Relaxed structures: P42/mnm MgH2(101) on P21/c La2Si2O7(001)

2 cells of MgH2(101) on 1 of La2Si2O7(001), with [10-1] along [100]; the film is strained by +0.9% and −2.1% in the plane and +0.5% along its normal. The learned potential PET-MAD placed the film on the substrate, for up to three pairs of terminations. DFT then relaxed up to 6 Å on each side of the interface, with the rest of the substrate held and the rest of the film rigid, and the same atoms of each slab alone.

The interface (64 H, 12 La, 32 Mg, 42 O and 12 Si atoms), relaxed in r2SCAN+rVV10:
162
Lattice="5.4243 0 0 0 8.7458 0 0 0 53.76" pbc="T T F"
O 3.498 3.251 6.913
La 1.684 2.153 7.451
O 0.544 3.92 7.537
Si 4.408 4.219 7.856
O 4.05 5.777 7.891
O 0.098 1.232 9.125
O 1.246 6.981 9.062
La 4.316 7.543 9.148
O 2.94 1.236 9.359
O 4.152 3.617 9.4
Si 4.285 2.062 9.826
Si 1.471 6.635 10.605
O 1.414 5.079 11.075
O 2.853 7.35 11.108
O 0.222 7.448 11.33
La 1.464 0.928 11.373
O 4.529 1.913 11.411
O 1.965 2.873 12.503
Si 1.575 4.435 12.566
La 4.201 7.076 13.253
O 0.219 4.668 13.447
O 2.808 5.109 13.381
O 2.728 0.295 13.544
O 0.138 0.736 13.61
La 4.169 2.703 13.737
Si 1.371 0.062 14.424
O 0.981 7.246 14.488
La 1.494 5.317 15.608
O 3.78 6.428 15.552
O 2.77 3.097 15.743
O 1.542 0.685 15.918
O 0.181 3.019 16
Si 1.545 2.225 16.424
Si 4.066 6.52 17.135
O 0.006 5.727 17.559
O 4.07 8.061 17.641
O 2.841 5.648 17.816
O 1.832 2.318 18.007
La 4.117 3.428 17.951
O 4.63 1.5 19.071
Si 4.24 8.684 19.135
La 1.442 6.043 19.822
O 0.049 8.01 19.949
O 2.884 8.451 20.015
O 5.393 4.078 20.112
O 2.803 3.637 20.178
La 1.41 1.67 20.305
Si 4.035 4.305 21.002
O 3.65 5.871 21.065
La 4.162 7.839 22.149
O 5.416 1.316 22.231
O 0.987 6.62 22.17
O 4.17 3.68 22.505
O 2.813 1.351 22.556
Si 4.194 2.126 22.999
Si 1.252 6.675 23.751
O 2.733 7.219 24.133
O 0.138 7.748 24.331
La 1.326 1.189 24.518
O 4.52 1.892 24.545
O 0.821 5.311 24.536
O 1.849 3.079 25.472
Si 1.25 4.467 25.915
La 4.231 6.461 25.969
O 2.289 5.45 26.702
O 5.282 4.498 26.751
H 3.353 8.026 27.524
H 0.419 7.283 27.677
H 0.282 1.673 27.777
H 3.071 2.79 27.896
Mg 4.595 3.657 28.392
Mg 1.812 6.066 28.532
Mg 4.851 8.645 28.639
Mg 1.97 1.676 28.755
H 3.63 5.3 29.126
H 0.861 4.611 29.266
H 1.041 0.283 29.545
H 3.554 0.843 29.523
H 4.814 2.97 30.255
H 2.098 6.891 30.255
H 4.851 7.414 30.256
H 2.083 2.525 30.435
Mg 3.701 6.055 30.967
Mg 0.937 3.884 31.052
Mg 3.656 1.7 31.172
Mg 0.955 8.176 31.163
H 2.546 4.73 31.804
H 5.245 5.216 31.806
H 2.507 0.346 31.903
H 5.222 0.799 31.896
H 1.057 3.028 32.822
H 3.794 6.912 32.78
H 3.795 2.564 32.855
H 1.088 7.339 32.855
Mg 5.342 1.678 33.593
Mg 2.63 3.865 33.593
Mg 5.342 6.051 33.593
Mg 2.63 8.238 33.593
H 4.199 0.345 34.353
H 1.487 0.825 34.353
H 4.199 4.718 34.353
H 1.487 5.197 34.353
H 0.024 2.532 35.328
H 2.736 3.011 35.328
H 0.024 6.905 35.328
H 2.736 7.384 35.328
Mg 1.594 1.678 36.088
Mg 4.306 3.865 36.088
Mg 1.594 6.051 36.088
Mg 4.306 8.238 36.088
H 0.451 0.345 36.849
H 3.164 0.825 36.849
H 0.451 4.718 36.849
H 3.164 5.197 36.849
H 1.7 2.532 37.823
H 4.412 3.011 37.823
H 1.7 6.905 37.823
H 4.412 7.384 37.823
Mg 3.27 1.678 38.584
Mg 0.558 3.865 38.584
Mg 3.27 6.051 38.584
Mg 0.558 8.238 38.584
H 2.128 0.345 39.345
H 4.84 0.825 39.345
H 2.128 4.718 39.345
H 4.84 5.197 39.345
H 3.377 2.532 40.319
H 0.664 3.011 40.319
H 3.377 6.905 40.319
H 0.664 7.384 40.319
Mg 4.946 1.678 41.08
Mg 2.234 3.865 41.08
Mg 4.946 6.051 41.08
Mg 2.234 8.238 41.08
H 3.808 0.338 41.838
H 1.099 0.834 41.834
H 3.808 4.71 41.838
H 1.099 5.207 41.834
H 5.055 2.527 42.807
H 2.346 3.007 42.804
H 5.055 6.9 42.807
H 2.346 7.38 42.804
Mg 1.201 1.709 43.575
Mg 3.913 3.83 43.576
Mg 1.201 6.082 43.575
Mg 3.913 8.203 43.576
H 0.06 0.35 44.275
H 2.774 0.817 44.271
H 0.06 4.723 44.275
H 2.774 5.19 44.271
H 1.294 2.502 45.364
H 4.011 3.028 45.364
H 1.294 6.875 45.364
H 4.011 7.401 45.364
Mg 2.959 1.494 46.031
Mg 0.249 4.041 46.033
Mg 2.959 5.867 46.031
Mg 0.249 8.414 46.033
H 1.771 0.313 46.865
H 4.477 0.845 46.862
H 1.771 4.686 46.865
H 4.477 5.218 46.862

The strained slab of P42/mnm MgH2(101) alone (64 H and 32 Mg atoms), relaxed in r2SCAN+rVV10:
96
Lattice="5.4243 0 0 0 8.7458 0 0 0 33.6" pbc="T T F"
H 0.407 2.504 7.274
H 3.12 3.035 7.272
H 0.411 6.89 7.271
H 3.12 7.418 7.277
Mg 1.928 1.858 8.106
Mg 4.637 3.677 8.108
Mg 1.926 6.239 8.105
Mg 4.641 8.061 8.107
H 0.884 0.324 8.775
H 3.597 0.851 8.772
H 0.878 4.701 8.768
H 3.591 5.221 8.767
H 2.123 2.547 9.862
H 4.833 3.005 9.868
H 2.12 6.915 9.865
H 4.834 7.376 9.862
Mg 3.689 1.647 10.564
Mg 0.98 3.903 10.56
Mg 3.691 6.019 10.56
Mg 0.978 8.273 10.564
H 2.541 0.353 11.336
H 5.255 0.823 11.334
H 2.544 4.726 11.335
H 5.257 5.198 11.332
H 3.796 2.527 12.301
H 1.084 3.02 12.298
H 3.796 6.901 12.299
H 1.083 7.395 12.301
Mg 5.371 1.681 13.057
Mg 2.659 3.867 13.057
Mg 5.371 6.054 13.057
Mg 2.659 8.24 13.057
H 4.229 0.348 13.817
H 1.517 0.827 13.817
H 4.229 4.721 13.817
H 1.517 5.2 13.817
H 0.053 2.534 14.792
H 2.765 3.014 14.792
H 0.053 6.907 14.792
H 2.765 7.386 14.792
Mg 1.623 1.681 15.552
Mg 4.335 3.867 15.552
Mg 1.623 6.054 15.552
Mg 4.335 8.24 15.552
H 0.481 0.348 16.313
H 3.193 0.827 16.313
H 0.481 4.721 16.313
H 3.193 5.2 16.313
H 1.73 2.534 17.287
H 4.442 3.014 17.287
H 1.73 6.907 17.287
H 4.442 7.386 17.287
Mg 3.299 1.681 18.048
Mg 0.587 3.867 18.048
Mg 3.299 6.054 18.048
Mg 0.587 8.24 18.048
H 2.157 0.348 18.809
H 4.869 0.827 18.809
H 2.157 4.721 18.809
H 4.869 5.2 18.809
H 3.406 2.534 19.783
H 0.694 3.014 19.783
H 3.406 6.907 19.783
H 0.694 7.386 19.783
Mg 4.976 1.681 20.544
Mg 2.263 3.867 20.544
Mg 4.976 6.054 20.544
Mg 2.263 8.24 20.544
H 3.838 0.34 21.302
H 1.128 0.837 21.298
H 3.838 4.713 21.302
H 1.128 5.21 21.298
H 5.084 2.53 22.271
H 2.376 3.01 22.268
H 5.084 6.903 22.271
H 2.376 7.383 22.268
Mg 1.23 1.712 23.039
Mg 3.943 3.832 23.04
Mg 1.23 6.084 23.039
Mg 3.943 8.205 23.04
H 0.089 0.353 23.738
H 2.803 0.82 23.735
H 0.089 4.726 23.738
H 2.803 5.193 23.735
H 1.323 2.505 24.828
H 4.041 3.031 24.828
H 1.323 6.878 24.828
H 4.041 7.404 24.828
Mg 2.988 1.497 25.495
Mg 0.278 4.043 25.497
Mg 2.988 5.87 25.495
Mg 0.278 8.416 25.497
H 1.8 0.315 26.328
H 4.506 0.848 26.326
H 1.8 4.688 26.328
H 4.506 5.221 26.326

The interface (64 H, 12 La, 32 Mg, 42 O and 12 Si atoms), relaxed in r2SCAN+rVV10:
162
Lattice="5.4243 0 0 0 8.7458 0 0 0 53.76" pbc="T T F"
O 5.419 4.089 6.618
O 2.74 3.845 6.787
La 1.495 5.597 6.868
Si 4.106 4.247 7.516
O 3.914 5.895 7.753
O 4.29 3.49 8.95
O 1.218 6.728 8.915
O 0.071 1.001 9.204
La 4.183 7.782 9.15
O 3.008 1.152 9.538
Si 4.346 2.062 9.722
Si 1.401 6.577 10.521
O 1.389 5.036 10.993
O 2.753 7.328 11.012
O 0.139 7.409 11.156
La 1.412 0.993 11.264
O 4.686 2.287 11.298
O 1.965 2.873 12.435
Si 1.575 4.435 12.499
La 4.201 7.076 13.186
O 2.808 5.109 13.313
O 0.219 4.668 13.379
O 2.728 0.295 13.476
O 0.138 0.736 13.542
La 4.169 2.703 13.669
Si 1.371 0.062 14.356
O 0.981 7.246 14.42
La 1.494 5.317 15.54
O 3.78 6.428 15.485
O 2.77 3.097 15.676
O 1.542 0.685 15.85
O 0.181 3.019 15.932
Si 1.545 2.225 16.356
Si 4.066 6.52 17.068
O 0.006 5.727 17.492
O 4.07 8.061 17.574
O 2.841 5.648 17.748
O 1.832 2.318 17.939
La 4.117 3.428 17.883
O 4.63 1.5 19.003
Si 4.24 8.684 19.067
La 1.442 6.043 19.754
O 0.049 8.01 19.881
O 2.884 8.451 19.948
O 5.393 4.078 20.044
O 2.803 3.637 20.111
La 1.41 1.67 20.238
Si 4.034 4.333 20.913
O 3.615 5.884 20.947
La 4.16 7.784 22.129
O 0.048 1.37 22.223
O 0.863 6.416 22.182
O 2.85 1.428 22.394
O 4.201 3.742 22.437
Si 4.21 2.182 22.862
Si 1.18 6.781 23.73
O 2.555 7.632 23.883
O 0.059 7.898 24.156
La 1.435 1.031 24.279
O 4.41 1.979 24.461
O 1.075 5.512 24.734
O 1.822 3.118 25.445
Si 1.536 4.645 26.008
La 4.081 3.15 26.429
O 2.897 5.13 26.745
O 0.379 4.486 27.123
H 4.942 7.074 28.029
H 2.416 2.488 28.094
H 2.343 7.753 28.053
H 4.994 1.915 28.176
Mg 3.414 6.112 28.455
Mg 0.842 3.681 28.897
Mg 0.747 7.978 29.006
Mg 3.41 1.266 29.163
H 4.45 4.426 29.42
H 1.869 5.124 29.511
H 4.617 0.115 29.84
H 1.744 0.649 29.814
H 3.34 6.724 30.516
H 0.613 2.843 30.615
H 3.28 2.332 30.71
H 0.623 7.167 30.69
Mg 4.436 3.73 31.307
Mg 1.809 5.862 31.331
Mg 1.71 1.493 31.484
Mg 4.471 7.958 31.461
H 2.882 4.524 32.122
H 0.179 5.028 32.096
H 2.913 0.153 32.19
H 0.185 0.588 32.218
H 4.359 2.833 33.1
H 1.647 6.702 33.116
H 1.626 2.363 33.162
H 4.333 7.143 33.161
Mg 0.08 1.48 33.901
Mg 2.792 3.667 33.901
Mg 0.08 5.853 33.901
Mg 2.792 8.04 33.901
H 1.222 0.147 34.661
H 3.934 0.627 34.661
H 1.222 4.52 34.661
H 3.934 4.999 34.661
H 5.397 2.334 35.636
H 2.685 2.813 35.636
H 5.397 6.707 35.636
H 2.685 7.186 35.636
Mg 3.828 1.48 36.396
Mg 1.115 3.667 36.396
Mg 3.828 5.853 36.396
Mg 1.115 8.04 36.396
H 4.97 0.147 37.157
H 2.258 0.627 37.157
H 4.97 4.52 37.157
H 2.258 4.999 37.157
H 3.721 2.334 38.131
H 1.009 2.813 38.131
H 3.721 6.707 38.131
H 1.009 7.186 38.131
Mg 2.151 1.48 38.892
Mg 4.864 3.667 38.892
Mg 2.151 5.853 38.892
Mg 4.864 8.04 38.892
H 3.294 0.147 39.653
H 0.582 0.627 39.653
H 3.294 4.52 39.653
H 0.582 4.999 39.653
H 2.045 2.334 40.627
H 4.757 2.813 40.627
H 2.045 6.707 40.627
H 4.757 7.186 40.627
Mg 0.475 1.48 41.388
Mg 3.187 3.667 41.388
Mg 0.475 5.853 41.388
Mg 3.187 8.04 41.388
H 1.613 0.14 42.146
H 4.323 0.636 42.142
H 1.613 4.513 42.146
H 4.323 5.009 42.142
H 0.366 2.33 43.115
H 3.075 2.809 43.112
H 0.366 6.702 43.115
H 3.075 7.182 43.112
Mg 4.22 1.511 43.883
Mg 1.508 3.632 43.884
Mg 4.22 5.884 43.883
Mg 1.508 8.005 43.884
H 5.362 0.152 44.583
H 2.647 0.619 44.579
H 5.362 4.525 44.583
H 2.647 4.992 44.579
H 4.127 2.304 45.672
H 1.41 2.83 45.672
H 4.127 6.677 45.672
H 1.41 7.203 45.672
Mg 2.462 1.296 46.339
Mg 5.172 3.843 46.342
Mg 2.462 5.669 46.339
Mg 5.172 8.216 46.342
H 3.651 0.115 47.173
H 0.945 0.647 47.17
H 3.651 4.488 47.173
H 0.945 5.02 47.17
